Relaxed surfaces of PdNb9S16 (P-3m1)

Miller indices refer to the conventional cell with roughly a = 6.7 Å, c = 12.2 Å. A slab's termination, or an adsorbate's site, needn't be the most stable one. Unless it was free, the lattice is the bulk crystal's, which may come from another functional.

A (0001) slab (18 Nb, 2 Pd and 32 S atoms), relaxed in r2SCAN:
52
Lattice="6.7019 0 0 0 11.6081 0 0 0 27.2631" pbc="T T F"
Pd 3.351 5.816 7.657
S 3.351 1.916 8.9
S 1.613 4.791 8.932
S 5.089 4.791 8.932
S 0 7.756 8.877
S 3.351 7.829 8.931
S 0 1.934 8.956
S 1.688 10.642 8.957
S 5.014 10.642 8.957
Nb 3.351 5.812 10.432
Nb 3.351 0.066 10.495
Nb 1.74 2.849 10.483
Nb 4.962 2.849 10.483
Nb 0 5.901 10.465
Nb 1.599 8.673 10.479
Nb 5.103 8.673 10.479
Nb 0 11.602 10.465
S 1.69 4.847 12.014
S 5.012 4.847 12.014
S 3.351 7.725 12.019
S 0 1.928 12.051
S 3.351 1.933 12.088
S 0 7.737 12.087
S 1.671 10.64 12.054
S 5.031 10.64 12.054
Nb 3.351 5.806 13.638
Nb 0 11.606 13.625
S 1.661 0.957 15.248
S 5.041 0.957 15.248
S 0 3.871 15.175
S 3.351 3.876 15.212
S 1.68 6.772 15.209
S 5.022 6.772 15.209
S 0 9.687 15.244
S 3.351 9.675 15.176
Nb 1.611 2.954 16.78
Nb 5.091 2.954 16.78
Nb 0 5.738 16.768
Nb 3.351 5.81 16.798
Nb 1.752 8.739 16.784
Nb 4.95 8.739 16.784
Nb 3.351 11.512 16.798
Nb 0 11.6 16.831
S 1.738 1.013 18.331
S 4.964 1.013 18.331
S 3.351 3.87 18.307
S 1.663 6.77 18.306
S 5.039 6.77 18.306
S 0 9.583 18.332
S 0 3.888 18.363
S 3.351 9.657 18.386
Pd 0 11.595 19.606

A (0001) slab (18 Nb, 2 Pd and 32 S atoms), relaxed in r2SCAN with the first 26 atoms held:
52
Lattice="6.7019 0 0 0 11.6081 0 0 0 25.7803" pbc="T T F"
Nb 0 0 10.47
Nb 3.351 0.079 10.467
Nb 1.744 2.863 10.467
Nb 4.958 2.863 10.467
Nb 3.351 5.804 10.47
Nb 0 5.883 10.467
Nb 1.607 8.667 10.467
Nb 5.095 8.667 10.467
S 0 1.929 12.032
S 1.68 4.84 12.032
S 5.021 4.84 12.032
S 3.351 7.733 12.032
S 1.67 10.644 12.032
S 5.031 10.644 12.032
S 3.351 1.935 12.083
S 0 7.739 12.083
Nb 0 0 13.632
Nb 3.351 5.804 13.632
S 1.67 0.964 15.232
S 5.031 0.964 15.232
S 0 3.869 15.18
S 3.351 3.875 15.232
S 1.68 6.769 15.232
S 5.021 6.769 15.232
S 0 9.679 15.232
S 3.351 9.673 15.18
Pd 0 0.002 7.656
Pd 3.351 5.806 7.656
S 3.351 1.935 8.874
S 0 1.998 8.936
S 1.621 4.806 8.936
S 5.08 4.806 8.936
S 0 7.739 8.874
S 3.351 7.802 8.936
S 1.73 10.61 8.936
S 4.972 10.61 8.936
Nb 0 0 16.822
Nb 1.616 2.939 16.783
Nb 5.086 2.939 16.783
Nb 0 5.731 16.786
Nb 3.351 5.804 16.822
Nb 1.735 8.744 16.783
Nb 4.967 8.744 16.783
Nb 3.351 11.535 16.786
S 1.693 0.978 18.318
S 5.009 0.978 18.318
S 3.351 3.848 18.32
S 1.658 6.782 18.318
S 5.044 6.782 18.318
S 0 9.652 18.32
S 0 3.869 18.363
S 3.351 9.673 18.363
